Relaxed surfaces of Hf10RuSb5 (I422)

Miller indices refer to the conventional cell with roughly a = 11.1 Å, c = 5.6 Å. A slab's termination, or an adsorbate's site, needn't be the most stable one. Unless it was free, the lattice is the bulk crystal's, which may come from another functional.

A (211) slab (30 Hf, 3 Ru and 15 Sb atoms), relaxed in r2SCAN with the first 19 atoms held:
48
Lattice="8.2451 0 0 -2.8417 11.0628 0 0 0 25.7446" pbc="T T F"
Sb 5.571 5.209 10.87
Ru 0 0 11.187
Hf 2.702 5.531 11.187
Hf 4.831 8.297 11.64
Hf -0.252 9.925 11.609
Hf 1.666 2.231 11.84
Hf 2.813 10.66 12.332
Hf -0.399 4.687 12.624
Hf 4.684 3.059 12.654
Sb 7.298 1.875 13.031
Hf 1.754 7.406 13.031
Sb -1.115 7.728 13.347
Sb 2.228 4.683 13.924
Hf 4.855 5.984 13.899
Sb 3.175 0.94 13.981
Hf -2.27 10.656 13.96
Sb 3.676 8.959 14.558
Ru 6.351 3.749 14.874
Hf 0.807 9.281 14.874
Hf 4.802 1.385 7.666
Ru -0.804 7.126 7.77
Hf 1.535 6.38 8.025
Hf 6.626 4.745 8.074
Hf 0.763 9.652 8.336
Hf 4.593 6.905 8.757
Hf 1.592 1.069 8.966
Hf 3.802 3.7 9.15
Sb -1.982 9.31 9.074
Hf 3.672 10.486 9.185
Sb 0.845 3.938 9.592
Hf 6.714 2.312 10.118
Hf -0.437 7.006 10.332
Sb 4.103 1.022 10.36
Sb 2.214 8.268 10.354
Hf 0.786 2.569 15.202
Hf 5.772 0.926 15.288
Hf -0.197 5.991 15.545
Hf 3.871 3.452 16.067
Hf 6.033 8.5 16.222
Hf 2.769 6.784 16.292
Hf 2.754 0.153 16.804
Sb 5.448 5.759 16.932
Sb -0.082 0.332 16.959
Hf 6.946 3.264 17.275
Hf 2.847 9.821 17.328
Sb 1.41 4.384 17.515
Sb 0.4 8.308 17.603
Sb 4.772 1.536 18.168

A (110) slab (20 Hf, 2 Ru and 10 Sb atoms), relaxed in r2SCAN with the first 11 atoms held:
32
Lattice="5.5893 0 0 2.7946 7.757 0 0 0 28.8976" pbc="T T F"
Hf 4.227 1.099 12.024
Hf 4.157 6.658 12.024
Sb 1.397 1.332 13.641
Hf 2.795 3.879 13.641
Hf 5.589 3.879 13.641
Sb 6.987 6.425 13.641
Hf 4.157 1.099 15.257
Hf 4.227 6.658 15.257
Sb 4.192 3.879 16.187
Hf 1.432 2.262 16.42
Hf 6.952 5.495 16.42
Hf 1.42 0.822 7.579
Hf 6.964 6.935 7.579
Sb 1.397 3.879 8.137
Hf 4.27 2.173 8.668
Hf 4.114 5.584 8.668
Ru 0 0 9.622
Sb 2.795 0 9.885
Hf 1.399 2.33 10.814
Hf 6.985 5.427 10.814
Sb 4.192 3.879 11.067
Sb 0 0 17.588
Ru 2.795 0 17.678
Hf 4.123 2.253 18.618
Hf 4.261 5.504 18.618
Sb 1.397 3.879 18.773
Hf 1.462 1.126 19.924
Hf 6.922 6.631 19.924
Hf 2.824 3.879 21.184
Hf 5.56 3.878 21.184
Sb 4.202 1.336 21.49
Sb 4.182 6.421 21.49

A (101) slab (60 Hf, 6 Ru and 30 Sb atoms), relaxed in r2SCAN:
96
Lattice="10.9701 0 0 0 12.3119 0 0 0 29.9404" pbc="T T F"
Sb 0.068 11.227 7.412
Hf 0.789 4.006 7.707
Sb 1.72 7.041 7.923
Sb 7.206 1.15 8.003
Hf 10.032 1.588 8.009
Hf 4.564 7.546 8.165
Hf 1.93 0.965 8.447
Hf 7.591 6.42 8.693
Hf 8.641 11.113 9.151
Hf 3.147 4.797 9.325
Sb 9.213 4.022 9.436
Sb 3.714 10.13 9.522
Hf 0.81 9.568 9.707
Hf 6.328 3.439 9.855
Ru 5.468 6.067 9.897
Hf 5.596 12.195 9.874
Hf 0.05 6.095 9.974
Ru 0.089 12.281 10.026
Hf 6.361 8.98 10.208
Sb 9.192 8.428 10.316
Hf 0.825 2.876 10.379
Sb 3.745 2.198 10.485
Hf 3.008 7.577 10.828
Hf 8.556 1.454 10.87
Hf 2.337 12.197 11.491
Hf 7.956 6.077 11.605
Sb 7.318 11.348 12.02
Sb 1.775 5.261 12.171
Hf 4.625 4.592 12.308
Hf 10.142 10.776 12.251
Sb 5.465 7.375 12.41
Hf 5.521 1.201 12.488
Sb 10.941 1.233 12.549
Hf 10.929 7.472 12.455
Hf 4.658 10.188 12.623
Hf 10.121 4.048 12.723
Sb 7.266 3.504 12.876
Sb 1.795 9.687 12.911
Hf 2.371 2.661 13.402
Hf 7.843 8.802 13.356
Hf 8.541 1.182 14.138
Hf 3.109 7.349 14.115
Sb 3.657 0.295 14.527
Sb 9.162 6.452 14.537
Hf 6.295 5.948 14.801
Ru 5.46 8.739 14.884
Hf 0.802 12.113 14.906
Hf 5.472 2.535 14.964
Hf 10.957 8.696 14.977
Hf 6.287 11.43 15.035
Ru 10.945 2.491 15.056
Hf 0.81 5.282 15.14
Sb 3.677 4.779 15.404
Sb 9.143 10.936 15.413
Hf 8.594 3.882 15.825
Hf 3.056 10.049 15.803
Hf 7.856 8.569 16.538
Hf 2.358 2.429 16.585
Sb 7.28 1.544 17.029
Sb 1.781 7.726 17.064
Hf 4.636 7.183 17.218
Hf 10.143 1.042 17.318
Sb 5.456 9.998 17.391
Hf 5.444 3.758 17.486
Sb 10.95 3.856 17.53
Hf 0.036 10.03 17.453
Hf 10.11 6.639 17.632
Hf 4.657 0.454 17.689
Sb 7.26 5.969 17.769
Sb 1.833 12.195 17.92
Hf 2.471 5.154 18.335
Hf 7.822 11.346 18.449
Hf 8.493 3.653 19.112
Hf 3.071 9.777 19.07
Sb 9.23 9.033 19.456
Sb 3.707 2.803 19.624
Hf 6.311 8.355 19.562
Hf 0.876 2.251 19.732
Ru 5.574 11.261 19.915
Hf 5.535 5.136 19.966
Ru 10.953 5.163 20.043
Hf 0.843 7.791 20.086
Hf 0.111 11.347 20.066
Hf 6.295 1.663 20.233
Sb 9.199 1.101 20.418
Sb 3.728 7.208 20.504
Hf 8.632 6.434 20.616
Hf 3.156 0.117 20.789
Hf 2.106 4.811 21.247
Hf 7.415 10.266 21.493
Hf 10.05 3.685 21.775
Hf 4.547 9.642 21.931
Sb 1.721 10.08 21.937
Sb 7.205 4.19 22.017
Hf 6.275 7.225 22.233
Sb 5.553 0.004 22.528

A (112) slab (40 Hf, 4 Ru and 20 Sb atoms), relaxed in r2SCAN with the first 23 atoms held:
64
Lattice="8.2451 0 0 0 15.514 0 0 0 25.4515" pbc="T T F"
Hf 3.649 3.879 10.863
Hf 3.649 11.636 10.863
Hf 0.572 13.252 11.203
Sb 0.78 3.879 11.315
Hf 0.548 10.019 11.268
Hf 1.666 1.099 11.597
Hf 1.643 6.658 11.663
Sb 7.298 0 12.178
Ru 7.298 7.757 12.178
Sb 3.175 9.089 12.178
Sb 3.175 14.182 12.178
Hf 4.708 6.658 12.693
Hf 4.684 1.099 12.758
Sb 5.571 3.879 13.041
Hf 5.802 10.019 13.087
Hf 5.779 13.252 13.153
Hf 2.702 3.879 13.492
Hf 2.702 11.636 13.492
Hf 7.87 5.495 13.832
Hf 7.846 2.262 13.898
Sb 8.078 11.636 13.944
Hf 0.719 8.856 14.227
Hf 0.696 14.415 14.292
Sb 7.381 3.843 7.791
Hf 6.635 0.95 7.919
Hf 7.63 13.376 8.19
Hf 4.571 3.898 8.271
Hf 7.63 10.363 8.307
Hf 4.94 11.855 8.251
Sb 1.918 11.73 8.385
Hf 1.428 2.275 8.785
Hf 1.543 5.309 8.839
Hf 2.649 9.053 9.232
Hf 2.499 14.469 9.164
Sb 0.018 7.759 9.272
Ru 0.06 0.003 9.456
Sb 4.109 1.336 9.513
Sb 4.127 6.516 9.464
Hf 5.524 14.397 10.122
Hf 5.676 8.949 10.2
Hf 6.666 2.374 10.51
Hf 6.755 5.571 10.477
Sb 6.495 11.703 10.631
Sb 2.279 6.458 14.66
Sb 6.362 7.731 14.732
Sb 2.203 1.367 14.836
Ru 6.367 0.059 14.852
Hf 3.687 14.385 15.424
Hf 3.795 8.844 15.484
Hf 4.841 2.201 15.701
Hf 4.844 5.452 15.728
Sb 4.59 11.636 15.721
Hf 1.534 11.581 16.23
Hf 1.826 4.116 16.268
Hf 6.912 9.949 16.371
Hf 6.89 13.301 16.363
Hf 7.969 0.937 16.646
Sb 7.179 3.794 16.609
Hf 7.992 6.589 16.773
Ru 5.221 7.57 17.261
Sb 1.313 14.143 17.329
Sb 1.253 9.024 17.407
Sb 5.363 15.499 17.518
Hf 2.927 6.647 17.69

A (111) slab (50 Hf, 5 Ru and 25 Sb atoms), relaxed in r2SCAN with the first 28 atoms held:
80
Lattice="12.3119 0 0 -2.5374 12.0476 0 0 0 26.3368" pbc="T T F"
Hf 7.655 5.193 11.062
Hf -1.186 9.536 11.118
Sb 5.857 10.231 11.256
Hf 0.114 2.82 11.364
Hf 2.12 5.356 11.42
Sb 7.126 2.492 12.035
Sb 1.38 10.585 12.035
Hf 8.423 10.231 12.649
Hf 6.355 7.746 12.705
Sb 2.649 2.845 12.814
Hf 9.66 3.566 13.008
Hf 0.882 7.858 12.952
Hf 4.887 1.029 13.168
Sb 11.043 1.029 13.168
Ru 3.619 7.053 13.168
Hf 9.775 7.053 13.168
Hf 1.499 0.199 13.329
Hf 4.97 4.542 13.385
Sb -0.299 5.237 13.523
Hf 3.733 9.873 13.631
Hf 8.276 0.362 13.688
Sb 7.536 5.591 14.302
Sb -1.568 9.545 14.302
Hf 2.267 5.237 14.916
Hf 0.199 2.752 14.973
Sb 6.267 9.899 15.081
Hf 7.038 2.863 15.219
Hf 0.967 10.62 15.275
Sb 9.429 0.421 7.648
Sb 5.128 0.741 8.246
Hf 8.767 5.736 8.28
Sb -1.253 10.974 8.353
Hf -0.191 5.019 8.493
Hf 3.696 5.796 8.527
Hf -1.484 8.026 8.455
Hf 4.889 10.634 8.588
Hf 11.98 1.416 8.69
Hf 7.45 2.414 8.763
Ru 6.323 4.968 8.798
Sb 2.095 3.289 8.912
Hf 6.252 7.747 9.125
Hf 1.441 10.244 9.096
Hf 8.285 10.366 9.199
Sb 1.158 7.385 9.455
Sb 10.018 3.559 9.84
Hf 4.813 3.208 10.242
Hf 2.711 0.711 10.373
Sb 8.766 7.847 10.611
Hf 9.484 0.82 10.699
Hf 3.544 8.574 10.668
Ru 12.269 0.037 10.779
Hf 3.658 11.998 10.839
Hf -1.187 6.087 10.869
Sb 4.894 6.036 11.002
Sb 2.372 8.089 15.357
Hf 3.606 2.066 15.453
Ru 9.766 2.08 15.511
Hf 8.446 8.125 15.494
Hf 5.142 7.258 15.582
Sb 5.87 0.214 15.724
Hf 8.625 11.493 15.673
Hf 9.888 4.887 15.985
Hf -0.379 7.38 16.03
Sb 1.352 0.602 16.649
Sb 4.602 4.576 16.581
Hf 8.468 0.336 17.013
Hf 3.787 9.792 17.241
Sb 0.229 4.793 17.43
Hf 7.163 5.791 17.401
Hf -1.524 9.824 17.434
Ru 1.091 9.298 17.533
Hf 11.157 2.088 17.572
Hf 2.488 3.029 17.813
Hf 2.495 6.775 17.81
Hf 7.25 9.497 17.754
Hf 5.617 2.245 17.899
Sb 8.407 3.172 18.018
Sb 9.52 7.315 18.082
Hf 1.289 11.797 18.087
Sb 5.179 7.639 18.656

A (411) slab (50 Hf, 5 Ru and 25 Sb atoms), relaxed in r2SCAN with the first 28 atoms held:
80
Lattice="11.422 0 0 1.1654 12.2566 0 0 0 26.8968" pbc="T T F"
Hf 1.797 3.349 11.434
Hf 6.834 5.114 11.374
Sb 0.121 0.963 11.571
Sb 3.982 1.008 11.608
Hf 9.625 3.606 11.644
Hf 7.015 10.657 11.564
Hf 3.522 10.841 11.715
Hf 9.907 9.076 11.774
Sb 3.66 5.536 12.02
Hf 6.737 1.72 12.19
Sb 7.319 7.848 12.19
Hf 11.907 6.252 12.305
Hf 12.051 10.95 13.306
Hf 4.685 3.189 13.391
Ru 5.268 9.318 13.391
Sb 8.928 11.63 13.561
Hf 9.117 6.288 13.836
Hf 2.732 8.053 13.777
Hf 1.746 1.34 13.967
Sb 7.44 3.902 13.973
Sb 11.301 3.947 14.01
Hf 5.522 6.545 14.046
Hf 9.675 1.524 14.117
Hf 5.804 12.015 14.177
Sb 10.979 8.474 14.423
Hf 2.634 4.659 14.592
Sb 3.217 10.787 14.592
Hf 7.804 9.191 14.707
Hf 8.839 0.567 7.906
Sb 5.587 6.003 8.721
Hf 2.704 9.061 8.689
Hf 8.523 5.236 8.794
Ru 2.142 3.184 8.852
Hf 11.045 2.108 9.037
Sb 9.394 10.283 9.018
Sb 5.31 10.291 9.089
Hf 2.47 0.732 9.163
Hf 11.183 7.889 9.214
Hf 6.048 0.316 9.251
Hf 2.612 6.137 9.433
Hf 7.576 8.128 9.413
Sb 11.375 4.972 9.498
Sb 7.703 2.63 9.599
Hf 12.183 11.073 9.661
Hf 4.592 3.278 9.815
Ru 9.303 6.424 10.795
Hf 8.815 0.228 10.956
Hf 4.707 7.994 10.958
Sb 1.564 8.741 11.259
Hf 6.858 1.653 15.747
Ru 1.165 12.235 15.845
Sb 3.692 2.329 15.944
Hf 0.595 6.137 15.855
Hf 10.06 11.088 16.175
Hf 5.008 9.219 16.292
Hf 9.076 4.325 16.368
Sb 3.41 6.791 16.362
Sb 7.163 6.927 16.37
Hf 1.403 9.45 16.457
Hf 0.624 2.721 16.623
Hf 5.604 4.481 16.565
Sb 6.908 11.388 16.71
Hf 9.901 7.585 17.002
Hf 3.822 12.134 17.033
Sb 9.414 1.578 17.252
Ru 7.198 3 18.021
Hf 2.687 4.581 18.122
Hf 7.708 9.069 18.263
Hf 12.526 12.049 18.382
Sb 10.988 5.137 18.493
Hf 4.892 1.819 18.581
Hf 1.425 7.391 18.62
Hf 5.087 7.328 18.697
Hf 7.42 0 18.808
Hf 7.923 5.752 18.824
Sb 3.208 9.772 18.82
Sb 10.609 9.794 18.838
Sb 1.922 1.816 19.24
Hf 5.794 11.054 19.306
Sb 5.333 4.54 19.59
